Relaxed structures from a DFT study of an ordered alloy with S on 1 of 8 N sites in AlN (P63mc); wurtzite structure, neutral Al8N7S cell of symmetry P3m1, in tension along [0001]

They can include metastable forms, forms that only their symmetry keeps from distorting, and reference structures, such as a clean host or a free molecule. Many lattices were held, and may come from another functional.

The crystal with its guest (Al8N7S), relaxed in r2SCAN with its tensile strain held at 1% and its other strains free:
{"group": "P3m1", "cell": {"a": 6.354, "c": 5.217}, "sites": [["Al", "1a", 0, 0, 0.0604], ["Al", "1b", "1/3", "2/3", 0.5043], ["Al", "3d", 0.004, 0.502, 0.9967], ["Al", "3d", 0.3932, 0.1966, 0.48], ["N", "1b", "1/3", "2/3", 0.1298], ["N", "3d", 0.0103, 0.5052, 0.631], ["N", "3d", 0.3383, 0.1692, 0.1174], ["S", "1a", 0, 0, 0.6143]]}

The crystal with its guest (Al8N7S), relaxed in r2SCAN with its tensile strain held at 2.5% and its other strains free:
{"group": "P3m1", "cell": {"a": 6.337, "c": 5.295}, "sites": [["Al", "1a", 0, 0, 0.0584], ["Al", "1b", "1/3", "2/3", 0.5041], ["Al", "3d", 0.004, 0.502, 0.9956], ["Al", "3d", 0.3926, 0.1963, 0.4787], ["N", "1b", "1/3", "2/3", 0.1307], ["N", "3d", 0.0098, 0.5049, 0.6321], ["N", "3d", 0.3383, 0.1692, 0.1185], ["S", "1a", 0, 0, 0.6159]]}

The crystal with its guest (Al8N7S), relaxed in r2SCAN with its tensile strain held at 5% and its other strains free:
{"group": "P3m1", "cell": {"a": 6.314, "c": 5.424}, "sites": [["Al", "1a", 0, 0, 0.0561], ["Al", "1b", "1/3", "2/3", 0.5045], ["Al", "3d", 0.0039, 0.5019, 0.9943], ["Al", "3d", 0.3916, 0.1958, 0.4771], ["N", "1b", "1/3", "2/3", 0.1314], ["N", "3d", 0.0088, 0.5044, 0.6334], ["N", "3d", 0.3384, 0.1692, 0.1199], ["S", "1a", 0, 0, 0.6179]]}

The crystal with its guest (Al8N7S), relaxed in r2SCAN with its tensile strain held at 7.5% and its other strains free:
{"group": "P3m1", "cell": {"a": 6.296, "c": 5.553}, "sites": [["Al", "1a", 0, 0, 0.494], ["Al", "1c", "2/3", "1/3", 0.9445], ["Al", "3d", 0.0572, 0.5286, 0.524], ["Al", "3d", 0.1647, 0.3295, 0.0064], ["N", "1a", 0, 0, 0.8693], ["N", "3d", 0.0053, 0.5027, 0.8794], ["N", "3d", 0.1627, 0.3255, 0.3661], ["S", "1c", "2/3", "1/3", 0.3806]]}

The crystal with its guest (Al8N7S), relaxed in r2SCAN with its tensile strain held at 10% and its other strains free:
{"group": "P3m1", "cell": {"a": 6.284, "c": 5.682}, "sites": [["Al", "1a", 0, 0, 0.5106], ["Al", "1c", "2/3", "1/3", 0.0555], ["Al", "3d", 0.0563, 0.5281, 0.4761], ["Al", "3d", 0.1649, 0.3297, 0.9943], ["N", "1a", 0, 0, 0.1271], ["N", "3d", 0.0055, 0.5027, 0.1207], ["N", "3d", 0.1633, 0.3266, 0.6333], ["S", "1c", "2/3", "1/3", 0.6178]]}

The crystal with its guest (Al8N7S), relaxed in r2SCAN with its tensile strain held at 15% and its other strains free:
{"group": "P3m1", "cell": {"a": 6.293, "c": 5.94}, "sites": [["Al", "1a", 0, 0, 0.3389], ["Al", "1c", "2/3", "1/3", 0.9367], ["Al", "3d", 0.056, 0.528, 0.5258], ["Al", "3d", 0.1725, 0.3449, 0.0132], ["N", "1a", 0, 0, 0.0041], ["N", "3d", 0.0066, 0.5033, 0.8784], ["N", "3d", 0.1711, 0.3423, 0.364], ["S", "1c", "2/3", "1/3", 0.3921]]}

The crystal with its guest (Al8N7S), relaxed in r2SCAN with its tensile strain held at 13.13% and its other strains free:
{"group": "P3m1", "cell": {"a": 6.275, "c": 5.844}, "sites": [["Al", "1a", 0, 0, 0.5414], ["Al", "1c", "2/3", "1/3", 0.0586], ["Al", "3d", 0.0551, 0.5275, 0.4736], ["Al", "3d", 0.1654, 0.3308, 0.9947], ["N", "1a", 0, 0, 0.1014], ["N", "3d", 0.0059, 0.503, 0.1208], ["N", "3d", 0.1657, 0.3314, 0.6329], ["S", "1c", "2/3", "1/3", 0.6165]]}

The crystal with its guest (Al8N7S), relaxed in r2SCAN with its tensile strain held at 11.85% and its other strains free:
{"group": "P3m1", "cell": {"a": 6.277, "c": 5.777}, "sites": [["Al", "1a", 0, 0, 0.9431], ["Al", "1b", "1/3", "2/3", 0.4788], ["Al", "3d", 0.0034, 0.5017, 0.0051], ["Al", "3d", 0.389, 0.1945, 0.5249], ["N", "1b", "1/3", "2/3", 0.8813], ["N", "3d", 0.0049, 0.5024, 0.3673], ["N", "3d", 0.339, 0.1695, 0.8795], ["S", "1a", 0, 0, 0.3822]]}

The crystal with its guest (Al8N7S), relaxed in r2SCAN with its tensile strain held at 12.5% and its other strains free:
{"group": "P3m1", "cell": {"a": 6.275, "c": 5.811}, "sites": [["Al", "1a", 0, 0, 0.9424], ["Al", "1b", "1/3", "2/3", 0.473], ["Al", "3d", 0.0033, 0.5016, 0.0052], ["Al", "3d", 0.3887, 0.1944, 0.5254], ["N", "1b", "1/3", "2/3", 0.8864], ["N", "3d", 0.004, 0.502, 0.3671], ["N", "3d", 0.3391, 0.1696, 0.8795], ["S", "1a", 0, 0, 0.3829]]}

The crystal with its guest (Al8N7S), relaxed in PBEsol with its tensile strain held at 1% and its other strains free:
{"group": "P3m1", "cell": {"a": 6.369, "c": 5.223}, "sites": [["Al", "1b", "1/3", "2/3", 0.0627], ["Al", "1c", "2/3", "1/3", 0.5041], ["Al", "3d", 0.1372, 0.2743, 0.4799], ["Al", "3d", 0.3375, 0.1687, 0.9967], ["N", "1c", "2/3", "1/3", 0.1298], ["N", "3d", 0.164, 0.3279, 0.1171], ["N", "3d", 0.3433, 0.1716, 0.6305], ["S", "1b", "1/3", "2/3", 0.6149]]}

The crystal with its guest (Al8N7S), relaxed in PBEsol with its tensile strain held at 2.5% and its other strains free:
{"group": "P3m1", "cell": {"a": 6.352, "c": 5.301}, "sites": [["Al", "1b", "1/3", "2/3", 0.0607], ["Al", "1c", "2/3", "1/3", 0.504], ["Al", "3d", 0.1375, 0.2749, 0.4785], ["Al", "3d", 0.3375, 0.1688, 0.9955], ["N", "1c", "2/3", "1/3", 0.1311], ["N", "3d", 0.1639, 0.3278, 0.1183], ["N", "3d", 0.3426, 0.1713, 0.6317], ["S", "1b", "1/3", "2/3", 0.6165]]}

The crystal with its guest (Al8N7S), relaxed in PBEsol with its tensile strain held at 5% and its other strains free:
{"group": "P3m1", "cell": {"a": 6.326, "c": 5.43}, "sites": [["Al", "1a", 0, 0, 0.0581], ["Al", "1b", "1/3", "2/3", 0.5041], ["Al", "3d", 0.0042, 0.5021, 0.994], ["Al", "3d", 0.3906, 0.1953, 0.4767], ["N", "1b", "1/3", "2/3", 0.1319], ["N", "3d", 0.0083, 0.5042, 0.6331], ["N", "3d", 0.339, 0.1695, 0.12], ["S", "1a", 0, 0, 0.6187]]}

The crystal with its guest (Al8N7S), relaxed in PBEsol with its tensile strain held at 7.5% and its other strains free:
{"group": "P3m1", "cell": {"a": 6.306, "c": 5.559}, "sites": [["Al", "1a", 0, 0, 0.9424], ["Al", "1b", "1/3", "2/3", 0.4946], ["Al", "3d", 0.0042, 0.5021, 0.007], ["Al", "3d", 0.3895, 0.1948, 0.5247], ["N", "1b", "1/3", "2/3", 0.8683], ["N", "3d", 0.0072, 0.5036, 0.3664], ["N", "3d", 0.3394, 0.1697, 0.8791], ["S", "1a", 0, 0, 0.3792]]}

The crystal with its guest (Al8N7S), relaxed in PBEsol with its tensile strain held at 10% and its other strains free:
{"group": "P3m1", "cell": {"a": 6.292, "c": 5.689}, "sites": [["Al", "1b", "1/3", "2/3", 0.9425], ["Al", "1c", "2/3", "1/3", 0.4914], ["Al", "3d", 0.1392, 0.2783, 0.525], ["Al", "3d", 0.3374, 0.1687, 0.0068], ["N", "1c", "2/3", "1/3", 0.8707], ["N", "3d", 0.1635, 0.3271, 0.8786], ["N", "3d", 0.3395, 0.1697, 0.3668], ["S", "1b", "1/3", "2/3", 0.3798]]}

The crystal with its guest (Al8N7S), relaxed in PBEsol with its tensile strain held at 15% and its other strains free:
{"group": "P3m1", "cell": {"a": 6.303, "c": 5.947}, "sites": [["Al", "1a", 0, 0, 0.0633], ["Al", "1b", "1/3", "2/3", 0.6586], ["Al", "3d", 0.3875, 0.1938, 0.4729], ["Al", "3d", 0.5061, 0.0122, 0.9849], ["N", "1b", "1/3", "2/3", 0.9958], ["N", "3d", 0.3408, 0.1704, 0.1238], ["N", "3d", 0.5049, 0.0099, 0.6358], ["S", "1a", 0, 0, 0.614]]}

The crystal with its guest (Al8N7S), relaxed in PBEsol with its tensile strain held at 13.44% and its other strains free:
{"group": "P3m1", "cell": {"a": 6.28, "c": 5.867}, "sites": [["Al", "1a", 0, 0, 0.5256], ["Al", "1c", "2/3", "1/3", 0.0599], ["Al", "3d", 0.0534, 0.5267, 0.4737], ["Al", "3d", 0.1649, 0.3299, 0.9951], ["N", "1a", 0, 0, 0.1146], ["N", "3d", 0.0067, 0.5033, 0.1216], ["N", "3d", 0.1653, 0.3306, 0.6311], ["S", "1c", "2/3", "1/3", 0.6194]]}

The crystal with its guest (Al8N7S), relaxed in PBEsol with its tensile strain held at 13.13% and its other strains free:
{"group": "P3m1", "cell": {"a": 6.281, "c": 5.851}, "sites": [["Al", "1b", "1/3", "2/3", 0.0599], ["Al", "1c", "2/3", "1/3", 0.5261], ["Al", "3d", 0.1399, 0.2798, 0.4735], ["Al", "3d", 0.3368, 0.1684, 0.9943], ["N", "1c", "2/3", "1/3", 0.114], ["N", "3d", 0.1633, 0.3266, 0.1217], ["N", "3d", 0.3362, 0.1681, 0.632], ["S", "1b", "1/3", "2/3", 0.6195]]}

The crystal with its guest (Al8N7S), relaxed in PBEsol with its tensile strain held at 12.5% and its other strains free:
{"group": "P3m1", "cell": {"a": 6.282, "c": 5.818}, "sites": [["Al", "1a", 0, 0, 0.059], ["Al", "1b", "1/3", "2/3", 0.5188], ["Al", "3d", 0.0038, 0.5019, 0.994], ["Al", "3d", 0.3872, 0.1936, 0.4741], ["N", "1b", "1/3", "2/3", 0.12], ["N", "3d", 0.0041, 0.502, 0.6324], ["N", "3d", 0.34, 0.17, 0.1216], ["S", "1a", 0, 0, 0.6199]]}

The crystal with its guest (Al8N7S), relaxed in PBEsol with its tensile strain held at 12.82% and its other strains free:
{"group": "P3m1", "cell": {"a": 6.281, "c": 5.835}, "sites": [["Al", "1b", "1/3", "2/3", 0.0595], ["Al", "1c", "2/3", "1/3", 0.5228], ["Al", "3d", 0.1398, 0.2796, 0.4737], ["Al", "3d", 0.3369, 0.1685, 0.9941], ["N", "1c", "2/3", "1/3", 0.1169], ["N", "3d", 0.1633, 0.3267, 0.1216], ["N", "3d", 0.3367, 0.1683, 0.6322], ["S", "1b", "1/3", "2/3", 0.6197]]}

The crystal with its guest (Al8N7S), relaxed in RPBE with its tensile strain held at 1% and its other strains free:
{"group": "P3m1", "cell": {"a": 6.443, "c": 5.286}, "sites": [["Al", "1a", 0, 0, 0.0615], ["Al", "1b", "1/3", "2/3", 0.5046], ["Al", "3d", 0.004, 0.502, 0.9969], ["Al", "3d", 0.3928, 0.1964, 0.4799], ["N", "1b", "1/3", "2/3", 0.1297], ["N", "3d", 0.01, 0.505, 0.6307], ["N", "3d", 0.3383, 0.1692, 0.1173], ["S", "1a", 0, 0, 0.6139]]}

The crystal with its guest (Al8N7S), relaxed in RPBE with its tensile strain held at 2.5% and its other strains free:
{"group": "P3m1", "cell": {"a": 6.426, "c": 5.365}, "sites": [["Al", "1a", 0, 0, 0.5044], ["Al", "1c", "2/3", "1/3", 0.0598], ["Al", "3d", 0.0589, 0.5294, 0.4787], ["Al", "3d", 0.1647, 0.3293, 0.9958], ["N", "1a", 0, 0, 0.1306], ["N", "3d", 0.005, 0.5025, 0.1184], ["N", "3d", 0.162, 0.3239, 0.6317], ["S", "1c", "2/3", "1/3", 0.6154]]}

The crystal with its guest (Al8N7S), relaxed in RPBE with its tensile strain held at 5% and its other strains free:
{"group": "P3m1", "cell": {"a": 6.403, "c": 5.496}, "sites": [["Al", "1a", 0, 0, 0.0581], ["Al", "1b", "1/3", "2/3", 0.5049], ["Al", "3d", 0.0041, 0.502, 0.9945], ["Al", "3d", 0.3911, 0.1955, 0.4772], ["N", "1b", "1/3", "2/3", 0.1312], ["N", "3d", 0.0084, 0.5042, 0.6328], ["N", "3d", 0.3386, 0.1693, 0.1197], ["S", "1a", 0, 0, 0.6173]]}

The crystal with its guest (Al8N7S), relaxed in RPBE with its tensile strain held at 7.5% and its other strains free:
{"group": "P3m1", "cell": {"a": 6.384, "c": 5.627}, "sites": [["Al", "1a", 0, 0, 0.5067], ["Al", "1c", "2/3", "1/3", 0.0572], ["Al", "3d", 0.0566, 0.5283, 0.4762], ["Al", "3d", 0.1647, 0.3293, 0.9941], ["N", "1a", 0, 0, 0.1304], ["N", "3d", 0.0055, 0.5027, 0.1204], ["N", "3d", 0.163, 0.3259, 0.6332], ["S", "1c", "2/3", "1/3", 0.618]]}

The crystal with its guest (Al8N7S), relaxed in RPBE with its tensile strain held at 10% and its other strains free:
{"group": "P3m1", "cell": {"a": 6.373, "c": 5.758}, "sites": [["Al", "1a", 0, 0, 0.0589], ["Al", "1b", "1/3", "2/3", 0.5124], ["Al", "3d", 0.0041, 0.502, 0.9951], ["Al", "3d", 0.3889, 0.1945, 0.4757], ["N", "1b", "1/3", "2/3", 0.1262], ["N", "3d", 0.0059, 0.503, 0.6321], ["N", "3d", 0.3391, 0.1696, 0.12], ["S", "1a", 0, 0, 0.6179]]}

The crystal with its guest (Al8N7S), relaxed in RPBE with its tensile strain held at 12.5% and its other strains free:
{"group": "P3m1", "cell": {"a": 6.367, "c": 5.888}, "sites": [["Al", "1a", 0, 0, 0.5413], ["Al", "1c", "2/3", "1/3", 0.0611], ["Al", "3d", 0.0543, 0.5271, 0.4736], ["Al", "3d", 0.1652, 0.3304, 0.9958], ["N", "1a", 0, 0, 0.1013], ["N", "3d", 0.0061, 0.5031, 0.1209], ["N", "3d", 0.1659, 0.3317, 0.6312], ["S", "1c", "2/3", "1/3", 0.6155]]}

The crystal with its guest (Al8N7S), relaxed in RPBE with its tensile strain held at 11.25% and its other strains free:
{"group": "P3m1", "cell": {"a": 6.367, "c": 5.823}, "sites": [["Al", "1b", "1/3", "2/3", 0.0593], ["Al", "1c", "2/3", "1/3", 0.5205], ["Al", "3d", 0.1392, 0.2783, 0.4751], ["Al", "3d", 0.3372, 0.1686, 0.9954], ["N", "1c", "2/3", "1/3", 0.1191], ["N", "3d", 0.1637, 0.3274, 0.1204], ["N", "3d", 0.338, 0.169, 0.6318], ["S", "1b", "1/3", "2/3", 0.6169]]}
